Relaxed surfaces of Sc6SeTe2 (P-62m)

Miller indices refer to the conventional cell with roughly a = 7.8 Å, c = 3.9 Å. A slab's termination, or an adsorbate's site, needn't be the most stable one. Unless it was free, the lattice is the bulk crystal's, which may come from another functional.

A (11-20) slab (18 Sc, 3 Se and 6 Te atoms), relaxed in r2SCAN with the first 9 atoms held:
27
Lattice="3.8108 0 0 0 13.2984 0 0 0 25.6777" pbc="T T F"
Sc 0 2.643 11.289
Sc 0 10.655 11.289
Sc 1.905 0 11.671
Sc 1.905 4.997 12.648
Sc 1.905 8.302 12.648
Te 1.905 2.216 13.602
Se 0 6.649 13.602
Te 1.905 11.082 13.602
Sc 0 0 14.389
Sc 0 4.077 7.593
Sc 0 9.221 7.593
Sc 1.905 6.649 7.717
Sc 1.905 1.775 8.765
Sc 1.905 11.524 8.765
Se 0 0 9.725
Te 1.905 4.492 9.81
Te 1.905 8.807 9.81
Sc 0 6.649 10.549
Sc 0 4.055 15.105
Sc 0 9.244 15.105
Sc 1.905 6.649 15.462
Sc 1.905 1.642 16.545
Sc 1.905 11.656 16.545
Se 0 0 17.34
Te 1.905 4.44 17.44
Te 1.905 8.858 17.44
Sc 0 6.649 17.834

A (11-20) slab (36 Sc, 6 Se and 12 Te atoms), relaxed in r2SCAN with the first 20 atoms held:
54
Lattice="3.8108 0 0 0 26.5969 0 0 0 26.4168" pbc="T T F"
Sc 0 6.649 11.289
Sc 0 19.948 11.289
Sc 0 2.643 12.028
Sc 0 10.655 12.028
Sc 0 15.942 12.028
Sc 0 23.954 12.028
Sc 1.905 0 12.41
Sc 1.905 13.298 12.41
Sc 1.905 4.997 13.387
Sc 1.905 8.302 13.387
Sc 1.905 18.295 13.387
Sc 1.905 21.6 13.387
Te 1.905 2.216 14.341
Se 0 6.649 14.341
Te 1.905 11.082 14.341
Te 1.905 15.515 14.341
Se 0 19.948 14.341
Te 1.905 24.38 14.341
Sc 0 0 15.128
Sc 0 13.298 15.128
Sc 0 -0.001 7.657
Sc 0 3.898 8.283
Sc 0 9.172 8.332
Sc 0 17.425 8.332
Sc 0 22.704 8.283
Sc 1.905 6.585 8.449
Sc 1.905 20.012 8.446
Sc 1.905 1.666 9.509
Sc 1.905 11.506 9.501
Sc 1.905 15.088 9.503
Sc 1.905 24.933 9.509
Se 0 13.298 10.44
Se 0 0.003 10.537
Te 1.905 4.447 10.525
Te 1.905 8.794 10.546
Te 1.905 17.799 10.545
Te 1.905 22.153 10.523
Sc 0 4.059 15.843
Sc 0 9.236 15.843
Sc 0 17.306 15.777
Sc 0 22.589 15.778
Sc 1.905 6.648 16.202
Sc 1.905 19.948 16.321
Sc 1.905 1.663 17.282
Sc 1.905 11.633 17.278
Sc 1.905 14.933 17.283
Sc 1.905 24.962 17.286
Te 1.905 17.657 17.971
Te 1.905 22.237 17.975
Se 0 0.017 18.058
Se 0 13.281 18.052
Te 1.905 4.445 18.19
Te 1.905 8.853 18.186
Sc 0 6.649 18.577

A (10-10) slab (12 Sc, 2 Se and 4 Te atoms), relaxed in r2SCAN:
18
Lattice="3.8108 0 0 0 7.6779 0 0 0 26.8355" pbc="T T F"
Sc 0 2.232 7.695
Te 1.905 7.648 7.891
Sc 1.905 4.784 8.255
Se 0 3.958 9.993
Sc 1.905 1.976 10.127
Sc 0 6.909 10.08
Sc 1.905 4.77 11.732
Te 1.905 7.653 12.295
Sc 0 2.298 12.757
Sc 0 6.136 14.079
Te 1.905 3.814 14.541
Sc 1.905 0.931 15.104
Sc 1.905 5.815 16.708
Se 0 0.119 16.843
Sc 0 3.07 16.756
Sc 1.905 0.945 18.581
Te 1.905 3.809 18.944
Sc 0 6.071 19.14

A (11-21) slab (24 Sc, 4 Se and 8 Te atoms), relaxed in r2SCAN with the first 18 atoms held:
36
Lattice="8.5716 0 0 -1.7444 8.3922 0 0 0 24.3738" pbc="T T F"
Sc 1.687 2.073 10.155
Se 3.389 4.165 10.162
Sc 6.45 7.928 10.717
Sc 5.945 4.689 10.842
Sc 3.381 6.775 10.842
Sc 4.755 1.657 11.237
Sc 0.655 4.993 11.237
Te 7.674 2.409 11.515
Te 0.797 8.004 11.515
Sc 3.381 4.156 12.859
Se 5.083 6.248 12.867
Sc 1.317 1.619 13.421
Sc 6.82 0.465 13.547
Sc -0.932 6.772 13.547
Sc 6.45 3.74 13.942
Sc 2.349 7.076 13.942
Te 4.236 1.694 14.219
Te 0.797 4.492 14.219
Se 1.786 2.195 7.358
Sc 0.175 0.215 7.668
Sc 4.348 2.79 8.129
Sc 1.846 4.825 8.129
Sc 4.812 5.916 8.225
Te 6.019 0.446 8.499
Te -0.788 5.984 8.499
Sc 7.587 3.063 8.696
Sc 1.455 8.052 8.696
Sc 4.905 6.03 15.559
Sc 2.296 0.358 16.099
Sc -0.116 2.32 16.099
Sc 2.929 3.601 16.07
Se 6.505 7.996 16.306
Sc 5.651 0.713 16.468
Sc -0.452 5.677 16.468
Te 5.997 3.683 17.032
Te 2.386 6.621 17.032

A (21-30) slab (30 Sc, 5 Se and 10 Te atoms), relaxed in r2SCAN with the first 14 atoms held:
45
Lattice="3.8108 0 0 0 20.3137 0 0 0 26.6281" pbc="T T F"
Sc 0 0.874 11.155
Se 0 14.51 11.639
Te 1.905 10.157 12.476
Sc 0 17.394 12.638
Sc 1.905 2.894 12.902
Te 1.905 5.804 13.314
Sc 1.905 14.87 13.513
Sc 1.905 19.961 13.527
Sc 0 12.203 13.637
Sc 0 8.129 13.668
Se 0 1.451 14.152
Te 1.905 17.412 14.99
Sc 0 4.335 15.151
Sc 1.905 10.148 15.416
Te 1.905 15.958 7.499
Sc 0 2.856 7.765
Sc 1.905 8.903 7.932
Sc 1.905 0.345 8.34
Te 1.905 11.702 8.303
Sc 1.905 5.385 8.471
Sc 0 14.023 8.741
Sc 0 17.907 8.664
Se 0 7.369 9.008
Te 1.905 2.862 10.007
Sc 0 10.162 10.118
Sc 1.905 15.974 10.439
Te 1.905 18.906 10.775
Sc 1.905 7.612 10.962
Sc 1.905 12.729 11.029
Sc 0 4.96 11.082
Te 1.905 13.107 15.79
Sc 1.905 1.816 16.006
Sc 1.905 6.909 16.034
Sc 0 19.495 16.117
Sc 0 15.384 16.228
Se 0 8.723 16.722
Sc 0 11.568 17.491
Te 1.905 4.318 17.635
Sc 1.905 17.341 18.031
Te 1.905 20.267 18.345
Sc 0 2.195 18.389
Sc 0 6.497 18.477
Sc 1.905 13.997 18.592
Sc 1.905 9.182 18.679
Se 0 15.848 19.094

A (20-21) slab (60 Sc, 10 Se and 20 Te atoms), relaxed in r2SCAN with the first 28 atoms held:
90
Lattice="10.8185 0 0 5.3695 14.3564 0 0 0 27.4262" pbc="T T F"
Te 12.121 4.601 11.625
Te 9.397 11.779 11.625
Sc 10.22 2.247 11.721
Sc 7.496 9.425 11.721
Sc 7.389 0.763 12.46
Sc 4.665 7.942 12.46
Sc 12.38 7.173 13.2
Sc 9.656 14.351 13.2
Te 1.303 0.494 13.296
Te 9.397 7.673 13.296
Sc 5.358 3.054 13.706
Se 8.054 3.057 13.713
Sc 10.074 4.844 13.72
Sc 6.971 5.91 13.713
Se 5.33 10.235 13.713
Sc 13.452 10.232 13.706
Sc 7.349 12.022 13.72
Sc 15.065 13.089 13.713
Te 3.987 5.62 14.131
Te 12.081 12.798 14.131
Sc 2.087 3.266 14.227
Sc 10.181 10.444 14.227
Sc 10.074 1.782 14.966
Sc 7.349 8.961 14.966
Sc 6.971 1.014 15.705
Sc 4.247 8.192 15.705
Te 3.987 1.513 15.801
Te 12.081 8.692 15.801
Sc 7.566 13.26 7.756
Se 2.734 1.576 8.109
Te 3.929 5.688 8.224
Se 10.926 8.748 8.217
Te 12.112 12.859 8.201
Sc 7.02 5.171 8.397
Sc 15.181 12.382 8.387
Sc 4.885 2.951 8.736
Sc 8.456 8.065 8.849
Sc 13.029 10.151 8.77
Te 6.817 10.596 8.82
Sc 11.034 0.94 8.862
Te 9.488 3.458 8.907
Sc 1.623 3.919 8.853
Sc 9.788 11.152 8.852
Sc 7.56 1.167 9.321
Sc 4.865 8.36 9.282
Sc 12.603 7.049 9.749
Sc 9.911 14.171 9.741
Sc 9.634 5.966 10.776
Te 6.687 6.659 10.838
Sc 6.927 13.165 10.776
Te 14.788 13.82 10.855
Sc 2.588 1.924 11.013
Sc 10.684 9.145 11.053
Se 5.313 2.011 11.215
Sc 7.357 3.785 11.181
Sc 4.268 4.885 11.171
Se 13.401 9.166 11.238
Sc 4.635 10.942 11.183
Sc 12.359 12.074 11.182
Sc 8.081 4.057 16.24
Se 10.799 4.072 16.201
Sc 5.394 11.233 16.25
Se 8.095 11.277 16.201
Sc 6.972 14.116 16.249
Sc 9.647 6.948 16.253
Sc 12.849 5.867 16.364
Sc 10.188 13.016 16.424
Sc 4.933 4.185 16.646
Te 6.666 6.657 16.584
Te 14.808 13.821 16.575
Sc 13.021 11.368 16.651
Sc 2.002 3.025 17.676
Sc 10.111 10.141 17.688
Sc 9.681 1.968 18.11
Sc 6.917 9.146 18.139
Te 6.71 2.397 18.522
Sc 4.203 0.792 18.574
Sc 4.412 6.539 18.569
Sc 12.198 7.966 18.575
Te 3.983 9.528 18.6
Sc 12.612 13.852 18.567
Sc 10.435 5.081 18.665
Sc 7.774 12.242 18.683
Sc 7.387 5.295 19.015
Sc 15.478 12.506 19.051
Te 1.31 0.579 19.204
Se 2.123 5.408 19.208
Te 9.318 7.704 19.226
Se 10.296 12.661 19.318
Sc 12.473 11.018 19.667

A (30-31) slab (36 Sc, 6 Se and 12 Te atoms), relaxed in r2SCAN with the first 21 atoms held:
54
Lattice="7.6779 0 0 3.8389 13.2255 0 0 0 26.3955" pbc="T T F"
Te 3.839 3.827 11.282
Sc 9.586 8.235 11.282
Te 3.839 12.644 11.282
Sc 6.724 12.361 11.769
Sc 5.365 1.28 11.871
Sc 4.626 9.883 12.24
Se 7.678 9.883 12.24
Sc 1.526 5.26 12.609
Sc 6.724 7.405 12.71
Te 7.678 2.713 13.198
Te 3.839 7.121 13.198
Sc 9.586 11.53 13.198
Sc 2.885 2.429 13.685
Sc 5.365 4.574 13.787
Sc 4.626 13.177 14.156
Se 7.678 13.177 14.156
Sc 9.204 8.554 14.525
Sc 6.724 10.699 14.626
Sc 5.747 1.598 15.114
Te 7.678 6.007 15.114
Te 3.839 10.415 15.114
Te 3.729 5.918 7.401
Sc 1.779 1.935 7.704
Se 7.183 3.534 7.751
Sc 6.595 6.129 7.883
Sc 9.28 7.849 8.263
Sc 4.555 3.401 8.539
Sc 6.881 1.085 8.944
Sc 5.341 12 8.909
Te 3.969 0.454 9.112
Sc 1.73 4.771 9.207
Te 3.898 9.37 9.314
Sc 6.757 9.054 9.797
Sc 9.222 11.143 10.007
Sc 4.594 6.548 10.303
Se 7.617 6.555 10.325
Sc 6.773 3.975 10.626
Sc 1.656 1.893 10.793
Sc 5.541 7.971 15.588
Sc 2.903 5.811 15.687
Se 3.762 3.265 16.068
Sc 8.398 3.274 16.08
Sc 9.244 11.914 16.371
Sc 2.905 0.754 16.59
Te 7.73 0.458 17.112
Sc 5.485 5.069 17.165
Te 7.938 9.373 17.234
Sc 3.194 8.615 17.441
Sc 5.457 11.085 17.436
Sc 8.43 6.488 17.832
Sc 5.417 2.005 18.138
Sc 2.666 3.672 18.482
Se 3.321 6.201 18.519
Te 7.483 4.016 18.994

A (21-31) slab (30 Sc, 5 Se and 10 Te atoms), relaxed in r2SCAN with the first 18 atoms held:
45
Lattice="8.5716 0 0 -0.0502 10.8183 0 0 0 24.5561" pbc="T T F"
Te 0.797 9.44 10.328
Sc 1.687 3.358 10.493
Sc 5.945 6.062 10.506
Sc 0.655 6.456 10.812
Sc 4.755 3.226 11.646
Sc 8.194 1.042 11.672
Te 7.674 4.023 11.726
Se 5.083 8.078 12.076
Sc 5.075 10.775 12.082
Te 2.541 1.314 12.426
Sc 3.381 6.05 12.591
Sc 7.639 8.755 12.604
Sc 2.349 9.148 12.91
Sc 6.45 5.918 13.744
Sc 1.317 3.734 13.77
Te 0.797 6.716 13.824
Sc 6.82 2.649 14.18
Se 6.777 10.771 14.174
Te 4.191 9.451 7.437
Sc 1.42 8.729 7.616
Se 1.357 3.045 7.667
Sc 4.786 6.539 7.68
Sc 1.777 5.595 7.916
Te 7.712 6.788 8.069
Sc 4.166 3.448 8.344
Sc 0.236 0.841 8.476
Sc 7.531 3.92 8.826
Te 6.059 1.356 9.458
Sc 6.42 9.146 9.549
Sc 3.163 0.417 9.65
Se 3.392 5.392 10.027
Sc 3.393 8.09 10.001
Te 4.198 4.025 14.447
Sc 5.073 8.741 14.76
Sc 0.747 0.757 14.924
Sc 4.066 1.092 14.966
Sc 8.178 8.614 15.699
Sc 2.982 6.335 15.841
Te 2.506 9.504 15.995
Sc 8.442 5.094 16.178
Sc 2.324 3.186 16.71
Te 6.046 6.689 16.72
Sc 6.481 0.413 16.792
Se 8.098 2.517 16.904
Sc 5.579 3.635 16.87
